Relaxed structures: Fm-3m ZrO2(110) on Pa-3 MgSe2(110)

3 cells of ZrO2(110) on 1 of MgSe2(110), with [1-1-2] along [001]; the film is strained by +3.5% and +3.5% in the plane and −2.5% along its normal. The learned potential PET-MAD placed the film on the substrate, for up to three pairs of terminations. DFT then relaxed up to 6 Å on each side of the interface, with the rest of the substrate held and the rest of the film rigid, and the same atoms of each slab alone.

The interface (16 Mg, 66 O, 32 Se and 33 Zr atoms), relaxed in r2SCAN+rVV10:
147
Lattice="6.4411 0 0 0 9.1091 0 0 0 50.4" pbc="T T F"
Se 5.458 2.262 6.591
Se 5.722 5.902 7.529
Se 0.795 7.771 7.593
Mg 3.246 2.304 7.935
Mg 3.304 6.923 8.012
Se 0.571 2.331 8.415
Se 3.967 0.098 9.002
Mg 6.397 4.597 9.799
Mg 0.112 9.101 9.845
Se 3.917 3.616 10.042
Se 2.466 5.49 9.968
Se 2.553 9.108 10.941
Se 5.768 6.844 11.206
Se 5.755 1.307 12.199
Mg 3.22 2.277 12.199
Se 0.686 3.248 12.199
Mg 3.22 6.832 12.199
Se 0.686 6.832 13.169
Se 3.907 4.554 13.506
Mg 0 0 14.476
Se 2.534 0.97 14.476
Mg 0 4.554 14.476
Se 3.907 8.139 14.476
Se 2.534 4.554 15.447
Se 5.755 2.277 15.783
Mg 3.22 2.277 16.754
Se 5.755 5.862 16.754
Mg 3.22 6.832 16.754
Se 0.686 7.802 16.754
Se 0.686 2.277 17.724
Se 3.907 0 18.06
Se 3.949 3.583 18.982
Mg 0.01 4.565 18.995
Se 2.547 5.507 19
Mg 6.427 0.019 19.085
Se 2.541 0.025 20.006
Se 5.781 6.837 20.404
Se 0.828 3.121 21.103
Mg 3.165 6.86 21.239
Mg 3.408 2.274 21.306
Se 5.886 1.22 21.477
Se 3.889 4.665 22.438
Se 0.688 6.793 22.383
Mg 6.434 4.325 23.185
Se 3.993 8.155 23.492
Se 2.713 1.048 23.744
Mg 0.3 8.918 24.16
Se 2.509 4.227 24.305
O 5.732 3.178 24.504
O 1.344 7.947 25.745
O 5.76 0.516 25.848
Zr 1.867 5.98 26.248
Zr 3.768 8.971 26.164
Zr 5.698 2.683 26.286
O 3.761 6.774 26.296
O 1.04 4.027 26.467
O 3.683 1.957 26.671
Zr 0.521 8.796 27.55
O 0.427 6.509 27.721
O 0.614 1.838 27.822
Zr 2.35 3.065 27.796
O 5.001 3.938 27.829
O 2.572 9.053 27.82
O 2.723 5.168 28.005
O 4.959 8.295 27.991
Zr 4.637 6.125 28.055
O 3.282 2.324 29.537
O 1.167 3.867 29.602
O 3.413 6.93 29.637
O 1.004 8.287 29.59
Zr 3.636 0.045 29.659
Zr 5.677 3.035 29.681
O 5.62 5.429 29.745
Zr 1.335 6.074 29.685
O 5.41 0.996 29.814
O 2.454 0.721 31.397
O 0.33 2.223 31.396
Zr 2.466 2.99 31.396
O 4.601 3.757 31.397
O 2.477 5.259 31.396
Zr 4.613 6.027 31.396
O 0.307 6.794 31.397
O 4.624 8.296 31.396
Zr 0.319 9.063 31.396
O 5.675 0.721 33.148
O 3.551 2.223 33.147
Zr 5.686 2.99 33.147
O 1.381 3.757 33.148
O 5.698 5.259 33.147
Zr 1.392 6.027 33.147
O 3.528 6.794 33.148
O 1.404 8.296 33.147
Zr 3.539 9.063 33.147
O 2.454 0.721 34.899
O 0.33 2.223 34.898
Zr 2.466 2.99 34.898
O 4.601 3.757 34.899
O 2.477 5.259 34.898
Zr 4.613 6.027 34.898
O 0.307 6.794 34.899
O 4.624 8.296 34.898
Zr 0.319 9.063 34.898
O 5.675 0.721 36.65
O 3.551 2.223 36.649
Zr 5.686 2.99 36.649
O 1.381 3.757 36.65
O 5.698 5.259 36.649
Zr 1.392 6.027 36.649
O 3.528 6.794 36.65
O 1.404 8.296 36.649
Zr 3.539 9.063 36.649
O 2.454 0.721 38.401
O 0.33 2.223 38.4
Zr 2.466 2.99 38.4
O 4.601 3.757 38.401
O 2.477 5.259 38.4
Zr 4.613 6.027 38.4
O 0.307 6.794 38.401
O 4.624 8.296 38.4
Zr 0.319 9.063 38.4
Zr 5.716 2.962 40.026
Zr 1.422 5.998 40.026
Zr 3.569 9.034 40.026
O 3.884 1.984 40.061
O 6.031 5.021 40.061
O 1.737 8.057 40.061
O 5.99 0.504 40.24
O 1.696 3.541 40.24
O 3.843 6.577 40.24
O 6.347 2.527 41.981
O 2.053 5.563 41.981
O 4.2 8.599 41.981
O 1.988 1.05 42.059
O 4.135 4.086 42.059
O 6.282 7.122 42.059
Zr 6.428 0.187 42.306
Zr 2.133 3.224 42.306
Zr 4.28 6.26 42.306
Zr 3.148 0.23 43.498
Zr 5.295 3.266 43.498
Zr 1.001 6.302 43.498
O 5.328 0.97 43.794
O 3.333 2.375 43.831
O 1.034 4.006 43.794
O 5.48 5.412 43.831
O 3.181 7.042 43.794
O 1.186 8.448 43.831

The strained slab of Fm-3m ZrO2(110) alone (66 O and 33 Zr atoms), relaxed in r2SCAN+rVV10:
99
Lattice="6.4411 0 0 0 9.1091 0 0 0 32" pbc="T T F"
O 5.321 0.979 7.132
O 3.325 2.389 7.087
O 1.027 4.016 7.133
O 5.472 5.426 7.088
O 3.175 7.053 7.132
O 1.177 8.461 7.088
Zr 3.16 0.23 7.416
Zr 5.306 3.267 7.417
Zr 1.012 6.304 7.417
Zr 6.435 0.19 8.609
Zr 2.141 3.226 8.609
Zr 4.288 6.263 8.609
O 2.03 1.026 8.878
O 6.386 2.503 8.916
O 4.177 4.063 8.879
O 2.092 5.541 8.916
O 6.324 7.099 8.88
O 4.239 8.577 8.916
O 5.983 0.518 10.666
O 1.689 3.555 10.666
O 3.837 6.592 10.666
O 3.87 1.989 10.837
O 6.017 5.025 10.837
O 1.723 8.062 10.838
Zr 5.699 2.962 10.86
Zr 1.405 5.998 10.86
Zr 3.552 9.035 10.86
O 2.444 0.727 12.497
O 0.319 2.229 12.497
Zr 2.455 2.996 12.497
O 4.591 3.763 12.497
O 2.466 5.265 12.497
Zr 4.602 6.033 12.497
O 0.297 6.8 12.497
O 4.613 8.302 12.497
Zr 0.308 9.069 12.497
O 5.664 0.727 14.248
O 3.54 2.229 14.248
Zr 5.675 2.996 14.248
O 1.37 3.763 14.248
O 5.687 5.265 14.248
Zr 1.381 6.033 14.248
O 3.517 6.8 14.248
O 1.393 8.302 14.248
Zr 3.528 9.069 14.248
O 2.444 0.727 15.999
O 0.319 2.229 15.999
Zr 2.455 2.996 15.999
O 4.591 3.763 15.999
O 2.466 5.265 15.999
Zr 4.602 6.033 15.999
O 0.297 6.8 15.999
O 4.613 8.302 15.999
Zr 0.308 9.069 15.999
O 3.54 2.229 17.75
Zr 5.675 2.996 17.75
O 5.687 5.265 17.75
Zr 1.381 6.033 17.75
O 1.393 8.302 17.75
Zr 3.528 9.069 17.75
O 5.664 0.727 17.75
O 1.37 3.763 17.75
O 3.517 6.8 17.75
O 2.444 0.727 19.501
O 0.319 2.229 19.501
Zr 2.455 2.996 19.501
O 4.591 3.763 19.501
O 2.466 5.265 19.501
Zr 4.602 6.033 19.501
O 0.297 6.8 19.501
O 4.613 8.302 19.501
Zr 0.308 9.069 19.501
Zr 5.706 2.968 21.126
Zr 1.412 6.004 21.126
Zr 3.559 9.04 21.126
O 3.873 1.99 21.162
O 6.02 5.027 21.162
O 1.726 8.063 21.162
O 5.979 0.51 21.34
O 1.685 3.547 21.34
O 3.832 6.583 21.34
O 6.336 2.533 23.081
O 2.042 5.569 23.081
O 4.189 8.605 23.081
O 1.977 1.056 23.16
O 4.124 4.092 23.16
O 6.271 7.128 23.16
Zr 6.417 0.193 23.406
Zr 2.123 3.23 23.406
Zr 4.27 6.266 23.406
Zr 3.137 0.236 24.599
Zr 5.284 3.272 24.599
Zr 0.99 6.308 24.599
O 5.317 0.976 24.894
O 3.322 2.381 24.931
O 1.023 4.012 24.894
O 5.469 5.418 24.931
O 3.17 7.048 24.894
O 1.175 8.454 24.931
